Relaxed structures from a DFT study of C on N's site next to a vacancy of Al in AlN (P63mc)

They can include metastable forms and reference structures, such as a clean host or a free molecule. Learned potentials proposed many of the starting structures, and made any amorphous part.

A periodic cell (Al149CN149, charge -3, net moment 1 μB), relaxed in DD-r2SCAN (23.6% exact exchange):
299
Lattice="15.468 0 0 -7.734 13.3956 0 0 0 14.8518" pbc="T T T"
Al 0 1.787 0.008
Al 3.095 1.793 0.005
Al 6.187 1.795 0.002
Al 9.28 1.792 0.006
Al 12.374 1.787 0.008
Al -1.547 4.467 0.008
Al 1.553 4.47 0.005
Al 10.822 4.469 0.008
Al -3.1 7.143 0.006
Al 0.005 7.143 0.005
Al -4.649 9.819 0.002
Al -1.548 9.821 0.005
Al 1.553 9.82 0.002
Al -6.193 12.499 0.006
Al -3.097 12.504 0.005
Al 0.001 12.504 0.005
Al 3.097 12.5 0.006
Al 6.187 12.497 0.008
N 4.646 4.453 1.837
N 3.086 7.157 1.837
N 6.21 7.158 1.831
N 0.001 1.789 1.897
N 3.095 1.788 1.892
N 6.187 1.781 1.887
N 9.281 1.786 1.891
N 12.376 1.788 1.896
N -1.544 4.466 1.897
N 1.554 4.47 1.895
N 7.727 4.457 1.857
N 10.826 4.467 1.895
N -3.093 7.144 1.891
N 0.002 7.146 1.892
N 9.287 7.152 1.858
N -4.638 9.826 1.888
N -1.548 9.824 1.893
N 1.542 9.827 1.887
N 4.629 9.823 1.857
N 7.743 9.826 1.858
N -6.187 12.505 1.891
N -3.095 12.502 1.893
N -0.002 12.502 1.892
N 3.093 12.504 1.891
N 6.187 12.501 1.895
Al 1.551 0.894 2.481
Al 4.642 0.898 2.48
Al 7.733 0.897 2.479
Al 10.825 0.893 2.482
Al 13.922 0.888 2.485
Al 0.011 3.58 2.486
Al 3.12 3.59 2.484
Al 6.186 3.588 2.477
Al 9.262 3.587 2.49
Al 12.37 3.577 2.485
Al -1.545 6.256 2.481
Al 1.575 6.266 2.484
Al 4.677 6.273 2.469
Al 7.719 6.26 2.531
Al 10.807 6.26 2.49
Al -3.099 8.929 2.479
Al 0.004 8.931 2.48
Al 3.106 8.922 2.477
Al 6.186 8.914 2.531
Al 9.265 8.922 2.472
Al -4.645 11.607 2.479
Al -1.548 11.61 2.479
Al 1.55 11.608 2.479
Al 4.643 11.587 2.49
Al 7.731 11.588 2.49
N 7.911 6.141 4.308
N 6.179 9.14 4.308
N 1.553 0.896 4.37
N 4.643 0.881 4.372
N 7.738 0.876 4.369
N 10.828 0.894 4.37
N 13.925 0.899 4.373
N 3.098 3.545 4.371
N 6.212 3.519 4.364
N 9.299 3.531 4.372
N 0.011 3.579 4.375
N 12.381 3.574 4.373
C 4.554 6.202 4.358
N -1.542 6.256 4.37
N 1.525 6.27 4.371
N 10.868 6.26 4.372
N -3.091 8.937 4.37
N -0.01 8.94 4.372
N 9.29 8.937 4.359
N 3.059 8.979 4.364
N -4.634 11.61 4.37
N -1.549 11.609 4.37
N 1.533 11.623 4.369
N 4.613 11.648 4.372
N 7.761 11.642 4.372
Al 1.58 4.485 4.948
Al 7.735 4.489 4.939
Al 10.813 4.475 4.941
Al 9.246 7.129 4.937
Al -4.654 9.817 4.949
Al 4.661 9.814 4.939
Al 7.702 9.803 4.937
Al 6.188 12.486 4.941
Al 0.006 1.79 4.95
Al 3.098 1.784 4.954
Al 6.197 1.774 4.956
Al 9.282 1.779 4.954
Al 12.374 1.787 4.95
Al 4.687 4.443 4.984
Al -1.541 4.47 4.95
Al -3.089 7.148 4.954
Al -0.001 7.151 4.954
Al 3.097 7.197 4.984
Al -1.552 9.825 4.954
Al 1.541 9.84 4.956
Al -6.183 12.506 4.954
Al -3.095 12.499 4.954
Al -0.004 12.501 4.955
Al 3.087 12.509 4.954
N 0.001 1.788 6.845
N 3.09 1.773 6.848
N 9.282 1.775 6.85
N 12.375 1.787 6.845
N 7.738 4.441 6.846
N -1.546 4.467 6.845
N 1.549 4.467 6.848
N 10.83 4.464 6.842
N -3.088 7.148 6.848
N -0.014 7.149 6.848
N 9.295 7.148 6.843
N -4.639 9.825 6.845
N -1.552 9.826 6.848
N 4.621 9.84 6.846
N 7.743 9.835 6.843
N -6.182 12.507 6.848
N -3.094 12.499 6.848
N -0.006 12.5 6.849
N 3.084 12.51 6.85
N 6.186 12.507 6.842
N 6.19 1.769 6.852
N 4.641 4.413 6.884
N 3.048 7.173 6.884
N 1.532 9.836 6.852
N 6.179 7.141 7.278
Al 1.546 0.89 7.428
Al 4.64 0.891 7.428
Al 7.735 0.89 7.43
Al 10.827 0.894 7.429
Al 13.922 0.891 7.421
Al 0.004 3.575 7.422
Al 3.095 3.563 7.433
Al 6.196 3.568 7.435
Al 9.277 3.572 7.418
Al 12.372 3.575 7.421
Al 4.63 6.246 7.374
Al 7.726 6.249 7.397
Al -1.551 6.254 7.428
Al 1.539 6.258 7.433
Al 10.821 6.255 7.416
Al -3.1 8.93 7.426
Al -0.002 8.932 7.428
Al 3.094 8.942 7.435
Al 6.18 8.926 7.397
Al 9.266 8.923 7.414
Al -4.644 11.606 7.426
Al -1.55 11.609 7.43
Al 1.544 11.613 7.43
Al 4.637 11.608 7.418
Al 7.733 11.603 7.416
N 1.543 0.892 9.321
N 4.638 0.887 9.322
N 7.735 0.887 9.324
N 10.829 0.895 9.322
N 13.921 0.898 9.317
N -0.006 3.57 9.317
N 3.075 3.551 9.326
N 6.192 3.559 9.33
N 9.294 3.555 9.315
N 12.377 3.571 9.317
N -1.55 6.25 9.321
N 1.519 6.247 9.326
N 4.564 6.208 9.327
N 7.801 6.209 9.331
N 10.845 6.249 9.314
N -3.093 8.932 9.32
N -0.007 8.933 9.322
N 3.084 8.943 9.33
N 9.284 8.933 9.314
N 6.183 9.011 9.331
N -4.64 11.611 9.32
N -1.549 11.609 9.323
N 1.542 11.615 9.324
N 4.632 11.631 9.315
N 7.74 11.627 9.314
Al 6.18 7.141 9.632
Al -0.002 1.786 9.901
Al 3.089 1.78 9.905
Al 6.187 1.784 9.902
Al 9.283 1.784 9.902
Al 12.375 1.787 9.901
Al -1.548 4.465 9.901
Al 1.543 4.464 9.899
Al 4.63 4.459 9.889
Al 7.745 4.459 9.896
Al 10.826 4.466 9.893
Al -3.095 7.144 9.9
Al -0.008 7.145 9.905
Al 3.082 7.14 9.889
Al 9.287 7.139 9.891
Al -4.646 9.821 9.897
Al -1.55 9.823 9.904
Al 1.544 9.826 9.902
Al 4.64 9.838 9.896
Al 7.731 9.833 9.891
Al -6.189 12.503 9.9
Al -3.096 12.501 9.904
Al -0.002 12.502 9.907
Al 3.092 12.507 9.902
Al 6.186 12.503 9.893
N 6.186 7.145 11.689
N -0.001 1.787 11.795
N 3.091 1.779 11.795
N 6.186 1.775 11.791
N 9.282 1.782 11.794
N 12.375 1.787 11.795
N 4.637 4.45 11.783
N 7.739 4.45 11.785
N -1.548 4.465 11.795
N 1.541 4.463 11.79
N 10.83 4.464 11.787
N -3.092 7.145 11.793
N -0.008 7.147 11.795
N 9.295 7.15 11.782
N 3.077 7.15 11.783
N -4.636 9.827 11.788
N -1.55 9.825 11.796
N 1.536 9.83 11.791
N 4.629 9.837 11.785
N 7.745 9.834 11.782
N -6.186 12.505 11.793
N -3.095 12.501 11.796
N -0.003 12.502 11.797
N 3.09 12.507 11.794
N 6.187 12.507 11.787
Al 4.659 6.263 12.31
Al 7.714 6.262 12.312
Al 6.186 8.909 12.312
Al 1.546 0.892 12.381
Al 4.639 0.893 12.38
Al 7.734 0.894 12.38
Al 10.827 0.894 12.381
Al 13.921 0.891 12.38
Al 0 3.573 12.381
Al 3.094 3.573 12.37
Al 6.188 3.571 12.361
Al 9.279 3.575 12.375
Al 12.372 3.574 12.38
Al -1.549 6.252 12.381
Al 1.547 6.252 12.37
Al 10.823 6.252 12.374
Al -3.097 8.93 12.378
Al -0.001 8.931 12.38
Al 3.092 8.933 12.361
Al 9.279 8.93 12.365
Al -4.644 11.608 12.378
Al -1.549 11.609 12.381
Al 1.547 11.61 12.38
Al 4.641 11.608 12.375
Al 7.731 11.607 12.374
N 6.189 3.565 14.242
N 4.645 6.255 14.214
N 7.735 6.251 14.212
N 3.088 8.937 14.242
N 6.187 8.933 14.212
N 9.284 8.933 14.248
N 1.546 0.894 14.271
N 4.639 0.892 14.268
N 7.735 0.892 14.268
N 10.828 0.894 14.27
N 13.921 0.894 14.271
N -0.001 3.573 14.272
N 3.087 3.57 14.254
N 9.285 3.571 14.261
N 12.375 3.573 14.271
N 1.541 6.248 14.254
N 10.831 6.249 14.259
N -1.548 6.252 14.271
N -3.094 8.931 14.267
N -0.002 8.931 14.268
N -4.641 11.61 14.267
N -1.548 11.61 14.271
N 1.546 11.612 14.268
N 4.641 11.616 14.261
N 7.732 11.615 14.259
Al 4.646 4.474 14.823
Al 7.728 4.478 14.837
Al 3.103 7.146 14.823
Al 6.195 7.15 14.823
Al 9.267 7.142 14.838
Al 4.647 9.813 14.837
Al 7.725 9.814 14.838

A periodic cell (Al149CN149, charge -2), relaxed in r2SCAN:
299
Lattice="15.5355 0 0 -7.7677 13.4541 0 0 0 14.9367" pbc="T T T"
Al 0.001 1.796 0.002
Al 3.107 1.808 0.014
Al 6.211 1.808 0.014
Al 9.317 1.796 0.002
Al 12.427 1.794 0.001
Al -1.552 4.486 0.002
Al 1.561 4.49 0.008
Al 7.758 4.49 0.008
Al 10.871 4.486 0.002
Al -3.108 7.173 0.003
Al 0.012 7.17 0.014
Al 9.307 7.17 0.014
Al -4.666 9.864 0.006
Al -1.55 9.864 0.006
Al 1.564 9.858 0.014
Al 4.659 9.857 0.008
Al 7.755 9.858 0.014
Al -6.218 12.559 0.003
Al -3.108 12.562 0.006
Al 0.001 12.559 0.003
Al 3.106 12.554 0.002
Al 6.213 12.554 0.002
Al 4.659 4.503 0.089
Al 3.121 7.167 0.089
Al 6.197 7.167 0.089
N -0.009 1.791 1.902
N 3.08 1.759 1.904
N 6.239 1.759 1.904
N 9.328 1.791 1.902
N 12.427 1.794 1.901
N 4.659 4.289 1.897
N -1.562 4.479 1.902
N 1.535 4.475 1.903
N 7.783 4.475 1.902
N 10.88 4.479 1.902
N -3.108 7.175 1.9
N -0.045 7.17 1.904
N 9.363 7.17 1.904
N 2.936 7.274 1.897
N 6.382 7.274 1.897
N -4.66 9.868 1.903
N -1.557 9.868 1.903
N 1.535 9.907 1.904
N 4.659 9.886 1.903
N 7.783 9.907 1.904
N -6.216 12.558 1.9
N -3.108 12.555 1.903
N 0 12.558 1.9
N 3.107 12.566 1.902
N 6.212 12.566 1.902
Al 1.545 0.891 2.491
Al 4.659 0.91 2.481
Al 7.774 0.891 2.491
Al 10.876 0.898 2.491
Al 13.978 0.898 2.491
Al -0.001 3.588 2.49
Al 3.114 3.588 2.484
Al 6.204 3.588 2.484
Al 9.319 3.588 2.49
Al 12.427 3.585 2.491
Al -1.564 6.276 2.491
Al 1.557 6.286 2.483
Al 7.762 6.286 2.483
Al 10.883 6.276 2.491
Al -3.108 8.967 2.487
Al 0.01 8.963 2.481
Al 3.102 8.962 2.483
Al 6.217 8.962 2.483
Al 9.309 8.963 2.481
Al -4.664 11.662 2.487
Al -1.553 11.662 2.487
Al 1.55 11.67 2.491
Al 4.659 11.659 2.49
Al 7.768 11.67 2.491
N 1.539 0.883 4.395
N 4.659 0.887 4.391
N 7.78 0.883 4.395
N 10.877 0.899 4.394
N 13.977 0.899 4.394
N 3.068 3.536 4.392
N 6.251 3.536 4.392
N -0.012 3.581 4.394
N 9.331 3.581 4.394
N 12.427 3.584 4.394
N -1.573 6.274 4.395
N 1.488 6.272 4.392
N 7.831 6.272 4.392
N 10.892 6.274 4.395
N -3.108 8.969 4.392
N -0.01 8.974 4.391
N 3.08 9.029 4.392
N 6.239 9.029 4.392
N 9.328 8.975 4.391
N -4.662 11.661 4.392
N -1.555 11.661 4.392
N 1.547 11.679 4.395
N 4.659 11.673 4.394
N 7.772 11.679 4.395
C 4.659 6.279 4.518
Al 4.659 4.395 4.896
Al 3.028 7.221 4.897
Al 6.291 7.221 4.897
Al -0.003 1.793 4.979
Al 3.095 1.772 4.973
Al 6.224 1.772 4.973
Al 9.322 1.793 4.979
Al 12.427 1.794 4.981
Al -1.556 4.484 4.979
Al 1.552 4.485 4.966
Al 7.766 4.485 4.966
Al 10.875 4.484 4.979
Al -3.108 7.176 4.983
Al -0.026 7.177 4.973
Al 9.345 7.177 4.973
Al -4.66 9.868 4.975
Al -1.557 9.868 4.975
Al 1.539 9.887 4.973
Al 4.659 9.866 4.966
Al 7.78 9.887 4.973
Al -6.215 12.557 4.983
Al -3.108 12.555 4.975
Al -0.002 12.557 4.983
Al 3.106 12.559 4.979
Al 6.212 12.559 4.979
N 4.659 4.473 6.847
N 3.095 7.182 6.847
N 6.223 7.182 6.847
N -0.003 1.792 6.882
N 3.104 1.783 6.879
N 6.214 1.783 6.879
N 9.321 1.792 6.882
N 12.427 1.794 6.883
N -1.557 4.485 6.882
N 1.547 4.482 6.874
N 7.771 4.482 6.874
N 10.876 4.485 6.882
N -3.108 7.178 6.885
N -0.012 7.18 6.879
N 9.33 7.18 6.879
N -4.659 9.868 6.88
N -1.558 9.868 6.88
N 1.543 9.873 6.879
N 4.659 9.872 6.874
N 7.775 9.873 6.879
N -6.214 12.556 6.885
N -3.108 12.554 6.88
N -0.003 12.556 6.885
N 3.105 12.559 6.882
N 6.214 12.559 6.882
Al 3.106 3.588 7.445
Al 6.213 3.588 7.445
Al 1.552 6.279 7.445
Al 4.659 6.279 7.411
Al 7.767 6.279 7.445
Al 3.105 8.97 7.445
Al 6.213 8.97 7.445
Al 1.552 0.896 7.47
Al 4.659 0.895 7.466
Al 7.766 0.896 7.47
Al 10.873 0.897 7.47
Al 13.981 0.897 7.47
Al 0 3.589 7.464
Al 9.319 3.589 7.464
Al 12.427 3.588 7.47
Al -1.556 6.279 7.47
Al 10.874 6.279 7.47
Al -3.108 8.971 7.47
Al -0.003 8.971 7.466
Al 9.322 8.971 7.466
Al -4.661 11.66 7.47
Al -1.556 11.66 7.47
Al 1.551 11.661 7.47
Al 4.659 11.659 7.464
Al 7.767 11.661 7.47
N 4.659 6.279 9.328
N 1.552 0.897 9.37
N 4.659 0.895 9.367
N 7.767 0.897 9.37
N 10.874 0.897 9.37
N 13.98 0.897 9.37
N -0.002 3.587 9.365
N 3.107 3.588 9.351
N 6.212 3.588 9.351
N 9.321 3.587 9.365
N 12.427 3.588 9.37
N -1.555 6.278 9.369
N 1.553 6.28 9.351
N 7.766 6.28 9.351
N 10.874 6.278 9.369
N -3.108 8.97 9.371
N -0.003 8.97 9.367
N 3.105 8.969 9.351
N 6.214 8.969 9.351
N 9.321 8.97 9.367
N -4.661 11.66 9.371
N -1.556 11.66 9.371
N 1.552 11.661 9.369
N 4.659 11.661 9.365
N 7.766 11.661 9.37
Al 1.557 4.487 9.948
Al 4.659 4.492 9.943
Al 7.762 4.487 9.948
Al 3.112 7.172 9.943
Al 6.206 7.172 9.943
Al 4.659 9.861 9.948
Al 0 1.796 9.959
Al 3.107 1.799 9.955
Al 6.211 1.799 9.955
Al 9.319 1.796 9.959
Al 12.427 1.794 9.96
Al -1.553 4.485 9.959
Al 10.872 4.485 9.959
Al -3.108 7.175 9.96
Al 0.004 7.174 9.955
Al 9.314 7.174 9.955
Al -4.664 9.866 9.962
Al -1.553 9.866 9.962
Al 1.556 9.862 9.955
Al 7.763 9.862 9.955
Al -6.216 12.558 9.96
Al -3.108 12.559 9.962
Al -0.001 12.558 9.96
Al 3.107 12.556 9.959
Al 6.212 12.556 9.959
N 1.554 4.486 11.845
N 4.659 4.49 11.84
N 7.765 4.486 11.845
N 3.111 7.173 11.84
N 6.208 7.173 11.84
N 4.659 9.865 11.845
N -0.002 1.795 11.856
N 3.107 1.797 11.852
N 6.212 1.797 11.852
N 9.32 1.795 11.856
N 12.427 1.794 11.858
N -1.554 4.484 11.856
N 10.873 4.484 11.856
N -3.108 7.176 11.858
N 0.002 7.175 11.852
N 9.317 7.175 11.852
N -4.663 9.866 11.86
N -1.554 9.866 11.86
N 1.554 9.864 11.852
N 7.764 9.864 11.852
N -6.216 12.557 11.858
N -3.108 12.559 11.86
N -0.001 12.557 11.858
N 3.106 12.557 11.856
N 6.212 12.557 11.856
Al 1.555 0.901 12.45
Al 7.763 0.901 12.45
Al 10.872 0.896 12.45
Al 13.982 0.896 12.45
Al 0.005 3.592 12.449
Al 9.313 3.592 12.449
Al 12.427 3.59 12.45
Al -1.55 6.28 12.45
Al 10.869 6.28 12.45
Al 1.554 11.656 12.45
Al 4.659 11.653 12.449
Al 7.765 11.656 12.45
Al 4.659 0.904 12.453
Al 3.112 3.597 12.455
Al 6.206 3.597 12.455
Al 1.563 6.28 12.455
Al 4.659 6.279 12.476
Al 7.755 6.28 12.455
Al -3.108 8.969 12.452
Al 0.005 8.966 12.453
Al 3.111 8.96 12.455
Al 6.208 8.96 12.455
Al 9.314 8.966 12.453
Al -4.663 11.661 12.452
Al -1.554 11.661 12.452
N 1.552 0.897 14.344
N 4.659 0.9 14.349
N 7.767 0.897 14.344
N 10.874 0.897 14.347
N 13.98 0.897 14.347
N -0.003 3.587 14.345
N 3.102 3.591 14.339
N 6.217 3.591 14.339
N 9.322 3.587 14.345
N 12.427 3.588 14.347
N -1.555 6.278 14.344
N 1.553 6.274 14.339
N 7.766 6.274 14.339
N 10.873 6.278 14.344
N -3.108 8.97 14.349
N 0.001 8.968 14.349
N 3.11 8.971 14.339
N 6.208 8.971 14.339
N 9.318 8.968 14.349
N -4.662 11.66 14.349
N -1.555 11.66 14.349
N 1.553 11.661 14.344
N 4.659 11.663 14.345
N 7.766 11.661 14.344
N 4.659 6.279 14.359

A periodic cell (Al149CN149, charge -3, net moment 1 μB), relaxed in r2SCAN:
299
Lattice="15.5355 0 0 -7.7677 13.4541 0 0 0 14.9367" pbc="T T T"
Al 0 1.795 0.009
Al 3.108 1.801 0.006
Al 6.214 1.802 0.003
Al 9.32 1.8 0.007
Al 12.428 1.794 0.008
Al -1.553 4.486 0.009
Al 1.56 4.49 0.006
Al 10.869 4.489 0.009
Al -3.113 7.174 0.007
Al 0.005 7.174 0.006
Al -4.669 9.862 0.003
Al -1.555 9.864 0.006
Al 1.56 9.863 0.003
Al -6.219 12.554 0.007
Al -3.11 12.558 0.006
Al 0.001 12.559 0.006
Al 3.111 12.554 0.007
Al 6.214 12.551 0.009
N 4.667 4.473 1.848
N 3.099 7.188 1.848
N 6.237 7.19 1.843
N 0.001 1.797 1.907
N 3.108 1.796 1.901
N 6.214 1.789 1.897
N 9.322 1.794 1.901
N 12.43 1.796 1.906
N -1.551 4.485 1.907
N 1.561 4.49 1.904
N 7.761 4.476 1.867
N 10.873 4.487 1.905
N -3.106 7.176 1.901
N 0.002 7.177 1.901
N 9.328 7.184 1.868
N -4.658 9.869 1.898
N -1.555 9.867 1.903
N 1.549 9.87 1.897
N 4.649 9.866 1.867
N 7.777 9.869 1.868
N -6.215 12.559 1.901
N -3.108 12.557 1.903
N -0.002 12.557 1.902
N 3.107 12.559 1.901
N 6.214 12.556 1.905
Al 1.558 0.898 2.496
Al 4.663 0.902 2.495
Al 7.767 0.901 2.494
Al 10.873 0.897 2.497
Al 13.983 0.892 2.5
Al 0.011 3.595 2.501
Al 3.133 3.606 2.5
Al 6.213 3.604 2.493
Al 9.302 3.602 2.505
Al 12.424 3.593 2.5
Al -1.552 6.283 2.496
Al 1.582 6.294 2.5
Al 4.698 6.301 2.487
Al 7.753 6.287 2.545
Al 10.854 6.288 2.505
Al -3.113 8.968 2.494
Al 0.004 8.97 2.495
Al 3.119 8.961 2.493
Al 6.213 8.954 2.545
Al 9.306 8.961 2.487
Al 4.663 11.638 2.505
Al 7.764 11.639 2.505
Al -4.666 11.657 2.494
Al -1.555 11.661 2.493
Al 1.556 11.659 2.494
N 7.944 6.168 4.331
N 6.206 9.178 4.331
N 1.559 0.9 4.394
N 4.663 0.885 4.395
N 7.772 0.88 4.393
N 10.876 0.898 4.394
N 13.986 0.903 4.396
N 6.239 3.535 4.388
N 9.34 3.546 4.397
N 0.011 3.595 4.399
N 3.112 3.561 4.395
N 12.435 3.59 4.396
C 4.573 6.229 4.381
N -1.549 6.283 4.394
N 1.532 6.297 4.395
N 10.915 6.288 4.397
N -3.104 8.975 4.394
N -0.01 8.979 4.395
N 3.073 9.018 4.388
N 9.33 8.975 4.383
N -4.655 11.661 4.394
N -1.556 11.66 4.394
N 1.54 11.674 4.393
N 4.633 11.698 4.397
N 7.795 11.692 4.397
Al 0.007 1.798 4.979
Al 3.111 1.792 4.983
Al 6.224 1.782 4.985
Al 9.323 1.787 4.983
Al 12.428 1.795 4.979
Al -1.548 4.49 4.979
Al 1.587 4.505 4.977
Al 4.707 4.466 5.012
Al 7.768 4.509 4.968
Al 10.86 4.495 4.971
Al -3.103 7.179 4.983
Al 0 7.182 4.983
Al 3.113 7.227 5.012
Al 9.286 7.16 4.966
Al 7.735 9.845 4.966
Al -4.674 9.859 4.978
Al -1.559 9.868 4.983
Al 1.548 9.882 4.985
Al 4.681 9.856 4.968
Al 6.215 12.541 4.971
Al -6.21 12.561 4.983
Al -3.109 12.553 4.983
Al -0.004 12.556 4.984
Al 3.101 12.563 4.983
N 0.001 1.795 6.883
N 3.104 1.781 6.886
N 6.217 1.777 6.89
N 9.322 1.783 6.888
N 12.428 1.795 6.883
N 4.662 4.433 6.922
N -1.552 4.486 6.883
N 1.556 4.487 6.886
N 7.771 4.461 6.884
N 10.877 4.483 6.88
N -3.102 7.179 6.886
N -0.014 7.18 6.886
N 3.062 7.204 6.922
N 9.335 7.179 6.881
N -4.66 9.868 6.883
N -1.558 9.869 6.886
N 1.539 9.879 6.89
N 4.641 9.883 6.884
N 7.776 9.878 6.881
N -6.209 12.561 6.886
N -3.108 12.553 6.886
N -0.006 12.555 6.887
N 3.097 12.565 6.888
N 6.213 12.562 6.88
N 6.206 7.172 7.303
Al 4.652 6.274 7.415
Al 7.758 6.277 7.44
Al 6.207 8.963 7.44
Al 1.553 0.894 7.471
Al 4.66 0.895 7.471
Al 7.769 0.894 7.473
Al 10.875 0.898 7.472
Al 13.982 0.895 7.464
Al 0.004 3.591 7.465
Al 3.109 3.579 7.476
Al 6.223 3.584 7.478
Al 9.317 3.587 7.461
Al 12.426 3.591 7.464
Al -1.557 6.281 7.471
Al 1.546 6.286 7.476
Al 10.868 6.283 7.459
Al -3.113 8.969 7.469
Al -0.002 8.971 7.471
Al 3.108 8.98 7.478
Al 9.306 8.962 7.457
Al -4.665 11.656 7.469
Al -1.556 11.659 7.473
Al 1.551 11.664 7.473
Al 4.657 11.658 7.461
Al 7.767 11.653 7.459
N 1.55 0.896 9.373
N 4.658 0.891 9.374
N 7.769 0.891 9.376
N 10.877 0.899 9.374
N 13.981 0.902 9.369
N -0.006 3.585 9.369
N 3.089 3.567 9.378
N 6.219 3.575 9.382
N 9.334 3.572 9.367
N 12.431 3.586 9.369
N 4.586 6.237 9.378
N 7.833 6.238 9.383
N -1.557 6.277 9.373
N 1.526 6.274 9.378
N 10.891 6.276 9.366
N -3.107 8.971 9.372
N -0.007 8.972 9.374
N 3.098 8.981 9.382
N 6.21 9.047 9.383
N 9.324 8.972 9.367
N -4.66 11.661 9.372
N -1.556 11.66 9.375
N 1.549 11.665 9.376
N 4.652 11.681 9.367
N 7.773 11.677 9.366
Al 6.207 7.172 9.702
Al 4.65 4.479 9.946
Al 3.096 7.171 9.946
Al 9.327 7.17 9.949
Al 7.765 9.875 9.949
Al -0.002 1.794 9.958
Al 3.103 1.788 9.962
Al 6.214 1.792 9.959
Al 9.323 1.792 9.959
Al 12.429 1.795 9.958
Al -1.555 4.484 9.958
Al 1.55 4.484 9.957
Al 7.779 4.479 9.953
Al 10.874 4.485 9.951
Al -3.108 7.175 9.957
Al -0.008 7.176 9.962
Al -4.667 9.864 9.954
Al -1.557 9.866 9.962
Al 1.551 9.869 9.959
Al 4.66 9.88 9.953
Al -6.216 12.558 9.957
Al -3.11 12.556 9.962
Al -0.002 12.557 9.964
Al 3.106 12.561 9.959
Al 6.213 12.557 9.951
N 4.657 4.47 11.849
N 3.091 7.181 11.849
N 6.213 7.176 11.758
N 9.335 7.181 11.849
N 7.778 9.877 11.849
N -0.001 1.795 11.861
N 3.105 1.787 11.861
N 6.213 1.783 11.857
N 9.322 1.79 11.86
N 12.429 1.795 11.861
N -1.554 4.484 11.861
N 1.548 4.482 11.856
N 7.772 4.47 11.851
N 10.878 4.483 11.854
N -3.105 7.176 11.859
N -0.008 7.178 11.861
N -4.656 9.87 11.854
N -1.556 9.868 11.862
N 1.542 9.872 11.857
N 4.649 9.879 11.851
N -6.213 12.56 11.859
N -3.108 12.555 11.862
N -0.003 12.556 11.863
N 3.104 12.561 11.86
N 6.214 12.562 11.854
Al 3.107 3.589 12.441
Al 6.215 3.587 12.433
Al 9.32 3.59 12.447
Al 1.554 6.28 12.441
Al 4.678 6.29 12.384
Al 7.749 6.289 12.386
Al 10.87 6.279 12.445
Al 6.213 8.949 12.386
Al -3.111 8.969 12.449
Al 3.106 8.972 12.433
Al 9.319 8.969 12.437
Al -4.664 11.659 12.449
Al 4.661 11.659 12.447
Al 7.765 11.657 12.445
Al 1.553 0.896 12.453
Al 4.66 0.897 12.451
Al 7.767 0.898 12.451
Al 10.874 0.897 12.452
Al 13.981 0.895 12.452
Al 0.001 3.589 12.453
Al 12.426 3.59 12.452
Al -1.556 6.28 12.453
Al -0.001 8.97 12.451
Al -1.556 11.66 12.453
Al 1.553 11.661 12.451
N 4.66 0.896 14.348
N 7.768 0.896 14.348
N 3.101 3.585 14.335
N 6.216 3.581 14.323
N 9.326 3.587 14.341
N 1.547 6.276 14.335
N 4.665 6.282 14.296
N 7.769 6.278 14.294
N 10.878 6.276 14.34
N -3.108 8.97 14.348
N -0.002 8.97 14.348
N 3.101 8.976 14.323
N 6.214 8.972 14.294
N 9.324 8.972 14.328
N -4.662 11.661 14.348
N 1.552 11.662 14.348
N 4.661 11.666 14.341
N 7.766 11.666 14.34
N 1.553 0.897 14.351
N 10.875 0.898 14.351
N 13.982 0.898 14.352
N -0.001 3.588 14.353
N 12.429 3.589 14.352
N -1.554 6.279 14.351
N -1.555 11.66 14.351
Al 4.666 4.493 14.91
Al 7.762 4.496 14.923
Al 3.117 7.177 14.91
Al 6.222 7.181 14.911
Al 9.308 7.174 14.924
Al 4.667 9.857 14.923
Al 7.759 9.857 14.924
